Relaxed structures from a DFT study of CH2NC adsorbed on Si-terminated CoSi2(111)

They can include metastable forms and reference structures, such as a clean host or a free molecule. Learned potentials proposed many of the starting structures, and made any amorphous part.

A slab (C2Co36H2NSi72), relaxed in rev-vdW-DF2 with the first 54 atoms held:
113
Lattice="11.3475 0 0 -5.6737 9.8272 0 0 0 27.5" pbc="T T F"
Si 0 2.184 6
Si 3.783 2.184 6
Si 7.565 2.184 6
Si -1.891 5.46 6
Si 1.891 5.46 6
Si 5.674 5.46 6
Si -3.782 8.735 6
Si 0 8.735 6
Si 3.783 8.735 6
Co 1.891 1.092 6.772
Co 5.674 1.092 6.772
Co 9.456 1.092 6.772
Co 0 4.368 6.772
Co 3.783 4.368 6.772
Co 7.565 4.368 6.772
Co -1.891 7.643 6.772
Co 1.891 7.643 6.772
Co 5.674 7.643 6.772
Si 0 0 7.544
Si 3.783 0 7.544
Si 7.565 0 7.544
Si -1.891 3.276 7.544
Si 1.891 3.276 7.544
Si 5.674 3.276 7.544
Si -3.783 6.552 7.544
Si 0 6.552 7.544
Si 3.783 6.552 7.544
Si 1.891 1.092 9.088
Si 5.674 1.092 9.088
Si 9.456 1.092 9.088
Si 0 4.368 9.088
Si 3.783 4.368 9.088
Si 7.565 4.368 9.088
Si -1.891 7.643 9.088
Si 1.891 7.643 9.088
Si 5.674 7.643 9.088
Co 0 0 9.861
Co 3.783 0 9.861
Co 7.565 0 9.861
Co -1.891 3.276 9.861
Co 1.891 3.276 9.861
Co 5.674 3.276 9.861
Co -3.783 6.552 9.861
Co 0 6.552 9.861
Co 3.783 6.552 9.861
Si 0 2.184 10.633
Si 3.783 2.184 10.633
Si 7.565 2.184 10.633
Si -1.891 5.46 10.633
Si 1.891 5.46 10.633
Si 5.674 5.46 10.633
Si -3.782 8.735 10.633
Si 0 8.735 10.633
Si 3.783 8.735 10.633
Si -1.866 3.256 12.187
Si 1.926 3.263 12.196
Si 5.698 3.264 12.182
Si -3.758 6.53 12.193
Si 0.036 6.522 12.191
Si 3.81 6.538 12.175
Si -5.646 9.811 12.191
Si -1.863 9.813 12.193
Si 1.913 9.809 12.19
Co 0.025 2.17 12.942
Co 7.584 2.17 12.947
Co -1.861 5.437 12.935
Co -3.756 8.721 12.934
Co 0.021 8.706 12.926
Co 3.802 8.727 12.94
Co 3.812 2.17 12.954
Co 1.926 5.448 12.954
Co 5.694 5.451 12.953
Si 1.915 1.08 13.71
Si 5.696 1.071 13.689
Si 9.473 1.085 13.702
Si 0.027 4.357 13.709
Si 3.81 4.355 13.718
Si 7.579 4.356 13.69
Si -1.875 7.624 13.703
Si 1.912 7.631 13.712
Si 5.69 7.635 13.699
Si -1.874 5.432 15.247
Si -3.772 8.71 15.247
Si 0.018 8.685 15.232
Si 3.791 8.757 15.233
Si 0.019 2.162 15.254
Si 3.82 2.179 15.286
Si 7.57 2.156 15.272
Si 1.938 5.449 15.274
Si 5.668 5.44 15.273
Co 5.685 1.023 15.972
Co 1.917 1.064 16.012
Co 9.473 1.088 16.014
Co 0.027 4.357 16.013
Co 7.565 4.35 15.975
Co -1.883 7.612 16.009
Co 1.911 7.618 16.022
Co 5.665 7.637 15.993
Co 3.799 4.333 16.072
Si 7.563 6.534 16.646
Si 1.872 3.229 16.656
Si -1.883 3.277 16.668
Si 0.001 6.539 16.677
Si -5.659 9.818 16.674
Si -1.88 9.786 16.671
Si 1.899 9.805 16.662
Si 5.728 3.162 16.778
Si 3.774 6.662 16.815
C 4.167 5.122 17.819
C 5.468 3.389 18.709
N 4.811 4.683 18.784
H 4.801 2.591 19.082
H 6.394 3.385 19.3

A slab (C2Co36H2NSi72), relaxed in rev-vdW-DF2 with the first 54 atoms held:
113
Lattice="11.3475 0 0 -5.6737 9.8272 0 0 0 27.5" pbc="T T F"
Si 0 2.184 6
Si 3.783 2.184 6
Si 7.565 2.184 6
Si -1.891 5.46 6
Si 1.891 5.46 6
Si 5.674 5.46 6
Si -3.782 8.735 6
Si 0 8.735 6
Si 3.783 8.735 6
Co 1.891 1.092 6.772
Co 5.674 1.092 6.772
Co 9.456 1.092 6.772
Co 0 4.368 6.772
Co 3.783 4.368 6.772
Co 7.565 4.368 6.772
Co -1.891 7.643 6.772
Co 1.891 7.643 6.772
Co 5.674 7.643 6.772
Si 0 0 7.544
Si 3.783 0 7.544
Si 7.565 0 7.544
Si -1.891 3.276 7.544
Si 1.891 3.276 7.544
Si 5.674 3.276 7.544
Si -3.783 6.552 7.544
Si 0 6.552 7.544
Si 3.783 6.552 7.544
Si 1.891 1.092 9.088
Si 5.674 1.092 9.088
Si 9.456 1.092 9.088
Si 0 4.368 9.088
Si 3.783 4.368 9.088
Si 7.565 4.368 9.088
Si -1.891 7.643 9.088
Si 1.891 7.643 9.088
Si 5.674 7.643 9.088
Co 0 0 9.861
Co 3.783 0 9.861
Co 7.565 0 9.861
Co -1.891 3.276 9.861
Co 1.891 3.276 9.861
Co 5.674 3.276 9.861
Co -3.783 6.552 9.861
Co 0 6.552 9.861
Co 3.783 6.552 9.861
Si 0 2.184 10.633
Si 3.783 2.184 10.633
Si 7.565 2.184 10.633
Si -1.891 5.46 10.633
Si 1.891 5.46 10.633
Si 5.674 5.46 10.633
Si -3.782 8.735 10.633
Si 0 8.735 10.633
Si 3.783 8.735 10.633
Si -1.861 3.256 12.192
Si 1.916 3.258 12.175
Si 5.696 3.261 12.196
Si -3.756 6.532 12.194
Si 0.035 6.532 12.193
Si 3.806 6.53 12.183
Si -5.64 9.803 12.19
Si -1.855 9.822 12.192
Si 1.926 9.81 12.187
Co 0.023 2.157 12.941
Co 7.59 2.168 12.942
Co -1.865 5.443 12.934
Co -3.742 8.721 12.924
Co 0.034 8.726 12.934
Co 3.81 8.717 12.948
Co 3.8 2.174 12.952
Co 1.914 5.436 12.955
Co 5.695 5.447 12.951
Si 1.914 1.078 13.713
Si 5.69 1.082 13.707
Si 9.472 1.075 13.706
Si 0.02 4.348 13.701
Si 3.8 4.36 13.718
Si 7.583 4.359 13.709
Si -1.861 7.63 13.701
Si 1.917 7.624 13.696
Si 5.702 7.636 13.69
Si -0.005 2.146 15.234
Si -1.856 5.442 15.249
Si -3.728 8.741 15.23
Si 0.038 8.726 15.247
Si 3.786 2.197 15.273
Si 7.594 2.175 15.252
Si 1.927 5.429 15.274
Si 5.679 5.459 15.284
Si 3.823 8.717 15.274
Co 1.919 1.089 16.025
Co 5.686 1.086 16.009
Co 9.468 1.076 16.018
Co 0.029 4.329 15.996
Co 7.593 4.371 16.011
Co -1.85 7.633 16.006
Co 1.926 7.618 15.983
Co 5.746 7.656 15.973
Co 3.82 4.372 16.073
Si -1.88 3.27 16.68
Si 5.734 3.256 16.654
Si 0.027 6.535 16.654
Si -3.74 6.558 16.671
Si -5.645 9.819 16.666
Si -1.869 9.809 16.672
Si 1.898 9.809 16.672
Si 1.815 3.183 16.822
Si 3.87 6.633 16.787
C 2.953 4.3 17.819
C 3.811 6.287 18.717
N 3.012 5.075 18.787
H 4.836 6.102 19.084
H 3.356 7.09 19.313

A slab (C2Co36H2NSi72), relaxed in rev-vdW-DF2 with the first 54 atoms held:
113
Lattice="11.3475 0 0 -5.6737 9.8272 0 0 0 27.5" pbc="T T F"
Si 0 2.184 6
Si 3.783 2.184 6
Si 7.565 2.184 6
Si -1.891 5.46 6
Si 1.891 5.46 6
Si 5.674 5.46 6
Si -3.782 8.735 6
Si 0 8.735 6
Si 3.783 8.735 6
Co 1.891 1.092 6.772
Co 5.674 1.092 6.772
Co 9.456 1.092 6.772
Co 0 4.368 6.772
Co 3.783 4.368 6.772
Co 7.565 4.368 6.772
Co -1.891 7.643 6.772
Co 1.891 7.643 6.772
Co 5.674 7.643 6.772
Si 0 0 7.544
Si 3.783 0 7.544
Si 7.565 0 7.544
Si -1.891 3.276 7.544
Si 1.891 3.276 7.544
Si 5.674 3.276 7.544
Si -3.783 6.552 7.544
Si 0 6.552 7.544
Si 3.783 6.552 7.544
Si 1.891 1.092 9.088
Si 5.674 1.092 9.088
Si 9.456 1.092 9.088
Si 0 4.368 9.088
Si 3.783 4.368 9.088
Si 7.565 4.368 9.088
Si -1.891 7.643 9.088
Si 1.891 7.643 9.088
Si 5.674 7.643 9.088
Co 0 0 9.861
Co 3.783 0 9.861
Co 7.565 0 9.861
Co -1.891 3.276 9.861
Co 1.891 3.276 9.861
Co 5.674 3.276 9.861
Co -3.783 6.552 9.861
Co 0 6.552 9.861
Co 3.783 6.552 9.861
Si 0 2.184 10.633
Si 3.783 2.184 10.633
Si 7.565 2.184 10.633
Si -1.891 5.46 10.633
Si 1.891 5.46 10.633
Si 5.674 5.46 10.633
Si -3.782 8.735 10.633
Si 0 8.735 10.633
Si 3.783 8.735 10.633
Si 5.681 3.245 12.181
Si -1.859 3.262 12.185
Si 1.918 3.286 12.2
Si -3.75 6.537 12.186
Si 0.033 6.538 12.194
Si 3.809 6.532 12.185
Si -5.65 9.81 12.183
Si -1.842 9.796 12.201
Si 1.915 9.806 12.184
Co 0.035 2.177 12.939
Co 3.789 2.157 12.938
Co 7.577 2.172 12.907
Co -1.86 5.447 12.936
Co 5.698 5.426 12.907
Co -3.746 8.725 12.938
Co 3.789 8.708 12.948
Co 1.918 5.48 12.985
Co 0.055 8.706 12.985
Si 1.895 1.07 13.735
Si 5.687 1.081 13.707
Si 9.473 1.086 13.654
Si 3.801 4.349 13.707
Si 0.023 4.361 13.722
Si 7.591 4.357 13.686
Si -1.865 7.629 13.722
Si 5.699 7.621 13.653
Si 1.926 7.64 13.825
Si 7.553 2.216 15.192
Si -1.871 5.449 15.249
Si 5.716 5.399 15.192
Si 3.847 8.752 15.249
Si 3.752 2.143 15.252
Si 0.01 2.182 15.27
Si 1.918 5.492 15.314
Si -3.757 8.712 15.269
Si 0.061 8.707 15.313
Co 9.446 1.12 15.916
Co 5.711 7.591 15.914
Co 5.657 1.09 16.007
Co 3.791 4.322 16.008
Co 0.033 4.383 16.03
Co 7.583 4.358 15.999
Co -1.844 7.633 16.03
Co 1.846 1.046 16.06
Co 2.001 7.686 16.353
Si 7.562 0.15 16.638
Si 3.925 6.447 16.635
Si 1.894 3.239 16.697
Si -1.881 3.273 16.669
Si 5.692 3.27 16.692
Si -3.766 6.535 16.669
Si -0.008 6.53 16.746
Si -1.908 9.824 16.701
Si 5.59 9.765 16.829
C 2.866 8.189 17.892
N 3.699 8.667 18.622
C 4.933 9.38 18.689
H 10.46 0.501 19.232
H 5.682 8.779 19.229
